Relaxed surfaces of YPaRh2 (P21/m)

Miller indices refer to the conventional cell with roughly a = 5.9 Å, b = 4.0 Å, c = 7.7 Å, beta = 109.2°. A slab's termination, or an adsorbate's site, needn't be the most stable one. Unless it was free, the lattice is the bulk crystal's, which may come from another functional.

A (100) slab with Rh4Y4 beyond the crystal's formula (6 Pa, 16 Rh and 10 Y atoms), relaxed in r2SCAN:
32
Lattice="7.6154 0 0 0 7.9074 0 0 0 24.394" pbc="T T F"
Y 6.711 6.926 7.631
Pa 6.674 2.955 7.841
Y 2.872 2.97 7.878
Y 2.865 6.923 7.957
Rh 4.994 1.111 8.342
Rh 0.75 1.138 8.426
Rh 5.021 4.817 8.376
Rh 0.728 4.793 8.455
Rh 4.98 6.934 10.342
Rh 4.964 2.948 10.478
Rh 0.755 6.937 10.461
Rh 0.789 2.947 10.603
Pa 6.643 0.968 10.927
Y 2.877 4.946 10.939
Pa 6.653 4.959 10.928
Y 2.883 0.984 10.955
Y 4.733 6.924 13.439
Pa 0.962 2.948 13.466
Y 4.739 2.962 13.455
Pa 0.972 6.939 13.467
Rh 6.827 4.96 13.791
Rh 6.86 0.97 13.933
Rh 2.651 4.959 13.916
Rh 2.635 0.974 14.052
Rh 6.888 3.115 15.939
Rh 2.594 3.091 16.018
Rh 6.865 6.769 15.968
Rh 2.622 6.796 16.052
Y 4.751 0.985 16.437
Y 4.743 4.937 16.516
Pa 0.941 4.953 16.553
Y 0.905 0.981 16.763

A (100) slab (4 Pa, 8 Rh and 4 Y atoms), relaxed in r2SCAN:
16
Lattice="3.9537 0 0 0 7.6154 0 0 0 24.394" pbc="T T F"
Y 0.988 2.829 7.845
Pa 0.988 6.63 7.789
Rh 2.965 0.643 8.349
Rh 2.965 4.998 8.271
Rh 0.988 4.973 10.395
Rh 0.988 0.743 10.486
Y 2.965 2.879 10.909
Pa 2.965 6.632 10.969
Pa 0.988 0.984 13.425
Y 0.988 4.736 13.485
Rh 2.965 6.872 13.908
Rh 2.965 2.643 13.999
Rh 0.988 6.973 16.045
Rh 0.988 2.617 16.123
Y 2.965 4.786 16.549
Pa 2.965 0.986 16.605

A (100) slab with Rh2Y4 beyond the crystal's formula (4 Pa, 10 Rh and 8 Y atoms), relaxed in r2SCAN:
22
Lattice="3.9537 0 0 0 7.6154 0 0 0 30.2195" pbc="T T F"
Rh 0.988 0.97 7.98
Y 2.965 6.679 8.236
Y 2.965 2.858 8.279
Pa 0.988 0.945 10.617
Y 0.988 4.755 10.799
Rh 2.965 6.826 11.129
Rh 2.965 2.67 11.209
Rh 0.988 6.9 13.304
Rh 0.988 2.668 13.408
Pa 2.965 0.948 13.85
Y 2.965 4.801 13.85
Pa 0.988 2.896 16.37
Y 0.988 6.659 16.369
Rh 2.965 1.176 16.812
Rh 2.965 4.56 16.915
Rh 0.988 1.174 19.01
Rh 0.988 4.634 19.091
Y 2.965 6.705 19.421
Pa 2.965 2.899 19.602
Y 0.988 0.986 21.94
Y 0.988 4.781 21.984
Rh 2.965 2.874 22.239

A (100) slab with Pa4Rh4 beyond the crystal's formula (10 Pa, 16 Rh and 6 Y atoms), relaxed in r2SCAN:
32
Lattice="3.9537 0 0 0 15.2307 0 0 0 24.394" pbc="T T F"
Pa 0.988 6.582 7.803
Pa 0.988 14.271 7.824
Y 0.988 10.445 7.854
Pa 0.988 2.816 7.96
Rh 2.965 0.95 8.25
Rh 2.965 4.669 8.179
Rh 2.965 8.218 8.323
Rh 2.965 12.642 8.272
Rh 0.988 4.942 10.308
Rh 0.988 0.76 10.407
Rh 0.988 12.594 10.405
Rh 0.988 8.352 10.484
Pa 2.965 6.63 10.921
Y 2.965 10.495 10.913
Y 2.965 2.859 10.968
Pa 2.965 14.263 10.958
Y 0.988 4.757 13.426
Pa 0.988 8.583 13.436
Pa 0.988 0.985 13.473
Y 0.988 12.351 13.481
Rh 2.965 14.494 13.91
Rh 2.965 6.856 13.987
Rh 2.965 10.253 13.989
Rh 2.965 2.673 14.086
Rh 0.988 6.666 16.144
Rh 0.988 10.205 16.122
Rh 0.988 14.629 16.071
Rh 0.988 2.946 16.215
Pa 2.965 4.799 16.434
Y 2.965 12.401 16.54
Pa 2.965 1.034 16.591
Pa 2.965 8.575 16.57

A (100) slab with Rh4Y4 beyond the crystal's formula (2 Pa, 8 Rh and 6 Y atoms), relaxed in r2SCAN:
16
Lattice="3.9537 0 0 0 7.6154 0 0 0 24.394" pbc="T T F"
Y 0.988 6.694 7.756
Y 0.988 2.861 7.971
Rh 2.965 4.837 8.475
Rh 2.965 0.903 8.558
Rh 0.988 4.979 10.417
Rh 0.988 0.792 10.556
Pa 2.965 6.668 10.884
Y 2.965 2.879 10.972
Y 0.988 4.737 13.422
Pa 0.988 0.947 13.51
Rh 2.965 6.824 13.837
Rh 2.965 2.637 13.977
Rh 0.988 6.712 15.836
Rh 0.988 2.778 15.918
Y 2.965 4.754 16.423
Y 2.965 0.921 16.638

A (100) slab with Pa4Rh4 beyond the crystal's formula (6 Pa, 8 Rh and 2 Y atoms), relaxed in r2SCAN:
16
Lattice="3.9537 0 0 0 7.6154 0 0 0 24.821" pbc="T T F"
Rh 0.988 0.96 8.112
Rh 0.988 4.766 8.065
Pa 2.965 2.914 8.263
Pa 2.965 6.619 8.264
Pa 0.988 0.959 10.823
Y 0.988 4.767 10.886
Rh 2.965 2.668 11.282
Rh 2.965 6.866 11.279
Rh 0.988 2.672 13.542
Rh 0.988 6.87 13.539
Y 2.965 4.771 13.935
Pa 2.965 0.963 13.998
Pa 0.988 2.919 16.557
Pa 0.988 6.624 16.558
Rh 2.965 0.963 16.709
Rh 2.965 4.771 16.756
